Relaxed structures: P-4m2 HgCdTe2(100) [zincblende (110)] on R-3m Ba3As2O8(01-12)

3 cells of HgCdTe2(100) on 2 of Ba3As2O8(01-12), with [011] along [01-1-1]; the film is strained by +1.7% and −2.6% in the plane and +0.7% along its normal. The learned potential PET-MAD placed the film on the substrate, for up to three pairs of terminations. DFT then relaxed up to 6 Å on each side of the interface, with the rest of the substrate held and the rest of the film rigid, and the same atoms of each slab alone.

The interface (16 As, 24 Ba, 15 Cd, 15 Hg, 64 O and 30 Te atoms), relaxed in r2SCAN+rVV10:
164
Lattice="0 7.8091 0 -11.5038 0 0 0 0 56" pbc="T T F"
O -5.755 6.041 7.576
O -0.003 6.041 7.576
Ba -8.63 5.348 8.094
Ba -2.878 5.348 8.094
O -5.761 1.013 8.357
O -0.009 1.013 8.357
As -5.756 7.21 8.794
As -0.004 7.21 8.794
O -10.057 3.78 9.658
O -7.2 3.78 9.658
O -4.305 3.78 9.658
O -1.448 3.78 9.658
Ba -8.626 1.481 9.816
Ba -2.874 1.481 9.816
O -10.097 6.942 9.77
O -7.161 6.939 9.775
O -4.345 6.942 9.77
O -1.409 6.939 9.775
As -5.752 3.589 10.527
As 0 3.589 10.527
O -11.502 2.083 11.301
O -5.75 2.083 11.301
Ba -8.627 5.319 11.641
Ba -2.875 5.319 11.641
O -5.754 4.791 11.745
O -0.002 4.791 11.745
O -8.628 0.257 12.191
O -2.876 0.257 12.191
Ba -5.751 7.519 12.323
Ba 0.001 7.519 12.323
O -8.627 2.972 12.681
O -2.875 2.972 12.681
As -8.628 1.452 13.403
As -2.876 1.452 13.403
O -10.016 5.877 14.107
O -7.24 5.877 14.107
O -4.264 5.877 14.107
O -1.488 5.877 14.107
Ba -5.752 3.573 14.241
Ba 0 3.573 14.241
O -10.016 1.268 14.375
O -7.24 1.268 14.375
O -4.264 1.268 14.375
O -1.488 1.268 14.375
As -8.628 5.693 15.079
As -2.876 5.693 15.079
O -8.628 4.159 15.8
O -2.876 4.159 15.8
Ba -5.752 7.438 16.094
Ba 0 7.438 16.094
O -8.628 6.899 16.284
O -2.876 6.899 16.284
O -5.752 2.364 16.707
O 0 2.364 16.707
Ba -8.628 1.825 16.896
Ba -2.876 1.825 16.896
O -5.752 5.104 17.191
O 0 5.104 17.191
As -5.752 3.571 17.911
As 0 3.571 17.911
O -10.116 0.186 18.616
O -7.14 0.186 18.616
O -4.364 0.186 18.616
O -1.388 0.186 18.616
Ba -8.628 5.691 18.749
Ba -2.876 5.691 18.749
O -10.116 3.387 18.883
O -7.14 3.387 18.883
O -4.364 3.387 18.883
O -1.388 3.387 18.883
As -5.752 0.002 19.588
As 0 0.002 19.588
O -5.754 6.278 20.277
O -0.047 6.293 20.311
Ba -2.849 1.731 20.567
Ba -8.643 1.757 20.652
O -5.724 1.181 20.822
O -0.006 1.209 20.774
O -2.959 4.484 21.23
O -8.603 4.478 21.262
Ba -0.02 3.934 21.428
Ba -5.725 3.976 21.353
O -8.782 7.215 21.608
O -2.9 7.181 21.774
As -8.661 5.742 22.408
As -2.901 5.636 22.489
O -1.599 2.256 22.893
Ba -0.17 7.754 23.132
O -10.098 2.194 23.17
Ba -5.464 0.041 23.273
O -7.324 2.096 23.305
O -1.449 5.399 23.327
O -10.066 5.497 23.326
O -7.204 5.657 23.266
O -4.33 5.474 23.388
O -4.29 2.549 23.488
As -2.759 2.12 24.127
As -8.775 1.922 24.2
O -2.885 0.526 24.614
O -8.894 0.374 24.89
Ba -6.145 3.997 24.881
Ba -11.252 4.237 25.227
O -8.784 3.083 25.414
O -2.153 3.092 25.407
Te -0.516 7.495 27.032
Cd -9.209 0.194 27.084
Cd -2.165 1.937 27.331
Te -4.922 2.106 27.471
Te -8.129 5.41 27.507
Cd -5.624 4.601 28.465
Te -0.745 3.574 29.418
Hg -9.401 3.949 29.536
Hg -1.112 6.371 29.513
Te -8.498 1.257 29.624
Hg -5.764 0.924 29.919
Te -4.176 6.431 29.863
Te -4.498 2.467 31.956
Cd -1.662 2.491 31.951
Te -8.332 5.07 31.956
Cd -5.497 5.095 31.951
Cd -9.331 7.698 31.951
Te -0.663 7.673 31.956
Te -8.356 1.166 34.273
Hg -5.521 1.208 34.278
Hg -9.356 3.811 34.278
Te -0.687 3.769 34.273
Te -4.522 6.372 34.273
Hg -1.687 6.415 34.278
Te -4.498 2.467 36.597
Cd -1.662 2.491 36.593
Te -8.332 5.07 36.597
Cd -5.497 5.095 36.593
Cd -9.331 7.698 36.593
Te -0.663 7.673 36.597
Te -8.356 1.166 38.914
Hg -5.521 1.208 38.919
Hg -9.356 3.811 38.919
Te -0.687 3.769 38.914
Te -4.522 6.372 38.914
Hg -1.687 6.415 38.919
Te -4.498 2.467 41.239
Cd -1.662 2.491 41.235
Te -8.332 5.07 41.239
Cd -5.497 5.095 41.235
Cd -9.331 7.698 41.235
Te -0.663 7.673 41.239
Te -8.356 1.166 43.556
Hg -5.521 1.208 43.561
Hg -9.356 3.811 43.561
Te -0.687 3.769 43.556
Te -4.522 6.372 43.556
Hg -1.687 6.415 43.561
Te -4.467 2.517 45.852
Te -8.302 5.12 45.852
Te -0.633 7.723 45.852
Cd -1.616 2.559 45.954
Cd -5.45 5.162 45.954
Cd -9.285 7.765 45.954
Hg -5.817 0.855 47.615
Hg -9.651 3.458 47.615
Hg -1.982 6.061 47.615
Te -8.454 1.064 48.415
Te -0.785 3.667 48.415
Te -4.62 6.27 48.415

The strained slab of P-4m2 HgCdTe2(100) [zincblende (110)] alone (15 Cd, 15 Hg and 30 Te atoms), relaxed in r2SCAN+rVV10:
60
Lattice="0 7.8091 0 -11.5038 0 0 0 0 34.56" pbc="T T F"
Te -4.557 2.363 6.621
Te -8.392 4.966 6.621
Te -0.723 7.569 6.622
Cd -1.914 2.135 7.445
Cd -5.75 4.737 7.445
Cd -9.584 7.34 7.445
Hg -5.392 1.274 9.054
Hg -9.227 3.877 9.055
Hg -1.559 6.48 9.055
Te -8.271 1.195 9.225
Te -0.602 3.798 9.225
Te -4.436 6.401 9.225
Te -4.48 2.46 11.49
Cd -1.645 2.484 11.486
Te -8.315 5.063 11.49
Cd -5.479 5.087 11.486
Cd -9.314 7.69 11.486
Te -0.645 7.666 11.49
Te -8.339 1.158 13.807
Hg -5.504 1.201 13.812
Hg -9.338 3.804 13.812
Te -0.67 3.761 13.807
Te -4.504 6.364 13.807
Hg -1.669 6.407 13.812
Te -4.48 2.46 16.132
Cd -1.645 2.484 16.128
Te -8.315 5.063 16.132
Cd -5.479 5.087 16.128
Cd -9.314 7.69 16.128
Te -0.645 7.666 16.132
Te -8.339 1.158 18.449
Te -0.67 3.761 18.449
Te -4.504 6.364 18.449
Hg -5.504 1.201 18.454
Hg -9.338 3.804 18.454
Hg -1.669 6.407 18.454
Te -4.48 2.46 20.774
Cd -1.645 2.484 20.77
Te -8.315 5.063 20.774
Cd -5.479 5.087 20.77
Cd -9.314 7.69 20.77
Te -0.645 7.666 20.774
Te -8.339 1.158 23.091
Hg -5.504 1.201 23.096
Hg -9.338 3.804 23.096
Te -0.67 3.761 23.091
Te -4.504 6.364 23.091
Hg -1.669 6.407 23.096
Te -4.45 2.509 25.387
Te -8.284 5.112 25.387
Te -0.615 7.715 25.387
Cd -1.598 2.552 25.488
Cd -5.433 5.155 25.488
Cd -9.267 7.758 25.488
Hg -5.799 0.848 27.15
Hg -9.634 3.451 27.15
Hg -1.965 6.054 27.15
Te -8.437 1.057 27.949
Te -0.767 3.66 27.949
Te -4.602 6.263 27.949

The interface (16 As, 24 Ba, 15 Cd, 15 Hg, 64 O and 30 Te atoms), relaxed in r2SCAN+rVV10:
164
Lattice="0 7.8091 0 -11.5038 0 0 0 0 56" pbc="T T F"
O -5.755 6.041 7.535
O -0.003 6.041 7.535
Ba -8.63 5.348 8.053
Ba -2.878 5.348 8.053
O -5.761 1.013 8.316
O -0.009 1.013 8.316
As -5.756 7.21 8.752
As -0.004 7.21 8.752
O -10.057 3.78 9.616
O -7.2 3.78 9.617
O -4.305 3.78 9.616
O -1.448 3.78 9.617
O -10.097 6.942 9.729
O -7.161 6.939 9.734
O -4.345 6.942 9.729
O -1.409 6.939 9.734
Ba -8.626 1.481 9.774
Ba -2.874 1.481 9.774
As -5.752 3.589 10.486
As 0 3.589 10.486
O -11.502 2.083 11.26
O -5.75 2.083 11.26
Ba -8.627 5.319 11.6
Ba -2.875 5.319 11.6
O -5.754 4.791 11.704
O -0.002 4.791 11.704
O -8.628 0.257 12.149
O -2.876 0.257 12.149
Ba -5.751 7.519 12.282
Ba 0.001 7.519 12.282
O -8.627 2.972 12.64
O -2.875 2.972 12.64
As -8.628 1.452 13.361
As -2.876 1.452 13.361
O -10.016 5.877 14.066
O -7.24 5.877 14.066
O -4.264 5.877 14.066
O -1.488 5.877 14.066
Ba -5.752 3.573 14.2
Ba 0 3.573 14.2
O -10.016 1.268 14.333
O -7.24 1.268 14.333
O -4.264 1.268 14.333
O -1.488 1.268 14.333
As -8.628 5.693 15.038
As -2.876 5.693 15.038
O -8.628 4.159 15.758
O -2.876 4.159 15.758
Ba -5.752 7.438 16.052
Ba 0 7.438 16.052
O -8.628 6.899 16.242
O -2.876 6.899 16.242
O -5.752 2.364 16.665
O 0 2.364 16.665
Ba -8.628 1.825 16.855
Ba -2.876 1.825 16.855
O -5.752 5.104 17.149
O 0 5.104 17.149
As -5.752 3.571 17.87
As 0 3.571 17.87
O -10.116 0.186 18.574
O -7.14 0.186 18.574
O -4.364 0.186 18.574
O -1.388 0.186 18.574
Ba -8.628 5.691 18.708
Ba -2.876 5.691 18.708
O -10.116 3.387 18.842
O -7.14 3.387 18.842
O -4.364 3.387 18.842
O -1.388 3.387 18.842
As -5.752 0.002 19.546
As 0 0.002 19.546
O -0.002 6.282 20.244
O -5.799 6.291 20.265
Ba -8.598 1.726 20.536
Ba -2.892 1.756 20.623
O -5.758 1.205 20.738
O -11.48 1.185 20.777
O -8.701 4.477 21.188
O -2.84 4.471 21.221
Ba -11.469 3.974 21.294
Ba -5.782 3.934 21.365
O -3.037 7.208 21.56
O -8.67 7.175 21.719
As -8.656 5.635 22.442
As -2.917 5.737 22.363
O -7.361 2.254 22.887
O -4.375 2.256 23.139
Ba -5.899 7.768 23.106
Ba -11.214 0.025 23.206
O -1.466 5.658 23.233
O -1.612 2.021 23.318
O -7.202 5.418 23.281
O -10.083 5.459 23.34
O -4.328 5.492 23.269
O -10.072 2.533 23.424
As -8.548 2.117 24.102
As -3.082 1.912 24.198
O -8.691 0.517 24.569
Ba -0.42 3.968 24.804
O -3.353 0.388 24.883
Ba -5.57 4.17 25.093
O -7.991 3.135 25.358
O -3.041 3.109 25.38
Te -6.387 7.59 27.022
Hg -3.634 0.205 27.283
Te -2.407 5.471 27.404
Hg -7.84 2.088 27.542
Te -10.572 2.301 27.487
Hg -11.337 4.841 28.315
Te -6.42 3.773 29.478
Cd -3.571 4.111 29.548
Cd -7.045 6.522 29.534
Te -2.691 1.428 29.648
Te -9.954 6.613 29.849
Cd -11.438 1.19 29.878
Te -6.381 0.008 31.967
Hg -3.546 0.05 31.972
Te -10.216 2.611 31.967
Hg -7.381 2.653 31.972
Te -2.546 5.214 31.967
Hg -11.215 5.256 31.972
Cd -11.19 1.333 34.288
Te -2.522 1.309 34.292
Te -6.357 3.912 34.292
Cd -3.521 3.937 34.288
Te -10.191 6.515 34.292
Cd -7.356 6.54 34.288
Te -6.381 0.008 36.609
Hg -3.546 0.05 36.614
Te -10.216 2.611 36.609
Hg -7.381 2.653 36.614
Te -2.546 5.214 36.609
Hg -11.215 5.256 36.614
Cd -11.19 1.333 38.93
Te -2.522 1.309 38.934
Te -6.357 3.912 38.934
Cd -3.521 3.937 38.93
Te -10.191 6.515 38.934
Cd -7.356 6.54 38.93
Te -6.381 0.008 41.251
Hg -3.546 0.05 41.256
Te -10.216 2.611 41.251
Hg -7.381 2.653 41.256
Te -2.546 5.214 41.251
Hg -11.215 5.256 41.256
Cd -11.19 1.333 43.572
Te -2.522 1.309 43.576
Te -6.357 3.912 43.576
Cd -3.521 3.937 43.572
Te -10.191 6.515 43.576
Cd -7.356 6.54 43.572
Te -6.318 0.04 45.841
Te -10.153 2.643 45.841
Te -2.483 5.246 45.841
Hg -3.439 0.122 46.01
Hg -7.273 2.725 46.01
Hg -11.108 5.328 46.01
Cd -11.465 0.988 47.635
Cd -3.796 3.591 47.635
Cd -7.63 6.194 47.635
Te -2.616 1.196 48.455
Te -6.45 3.799 48.455
Te -10.285 6.402 48.455

The strained slab of P-4m2 HgCdTe2(100) [zincblende (110)] alone (15 Cd, 15 Hg and 30 Te atoms), relaxed in r2SCAN+rVV10:
60
Lattice="0 7.8091 0 -11.5038 0 0 0 0 34.56" pbc="T T F"
Te -10.305 2.544 6.629
Te -2.635 5.146 6.629
Te -6.47 7.749 6.628
Hg -7.679 2.309 7.441
Hg -0.01 4.913 7.444
Hg -3.845 7.515 7.442
Cd -11.151 1.419 9.055
Cd -3.482 4.021 9.056
Cd -7.316 6.623 9.056
Te -2.495 1.379 9.196
Te -6.329 3.981 9.196
Te -10.164 6.586 9.197
Te -6.385 0.022 11.461
Hg -3.55 0.065 11.466
Te -10.22 2.625 11.461
Hg -7.385 2.668 11.466
Te -2.551 5.228 11.461
Hg -11.22 5.271 11.466
Cd -11.195 1.348 13.782
Te -2.527 1.323 13.786
Te -6.361 3.926 13.786
Cd -3.526 3.951 13.782
Te -10.196 6.529 13.786
Cd -7.36 6.554 13.782
Te -6.385 0.022 16.103
Hg -3.55 0.065 16.108
Te -10.22 2.625 16.103
Hg -7.385 2.668 16.108
Te -2.551 5.228 16.103
Hg -11.22 5.271 16.108
Cd -11.195 1.348 18.424
Te -2.527 1.323 18.428
Te -6.361 3.926 18.428
Cd -3.526 3.951 18.424
Te -10.196 6.529 18.428
Cd -7.36 6.554 18.424
Te -6.385 0.022 20.745
Te -10.22 2.625 20.745
Te -2.551 5.228 20.745
Hg -3.55 0.065 20.75
Hg -7.385 2.668 20.75
Hg -11.22 5.271 20.75
Cd -11.195 1.348 23.066
Te -2.527 1.323 23.07
Te -6.361 3.926 23.07
Cd -3.526 3.951 23.066
Te -10.196 6.529 23.07
Cd -7.36 6.554 23.066
Te -6.322 0.054 25.335
Te -10.157 2.658 25.335
Te -2.488 5.261 25.335
Hg -3.443 0.137 25.504
Hg -7.278 2.74 25.504
Hg -11.112 5.343 25.504
Cd -11.469 1.002 27.129
Cd -3.8 3.605 27.129
Cd -7.635 6.208 27.129
Te -2.62 1.21 27.949
Te -6.455 3.813 27.949
Te -10.289 6.416 27.949
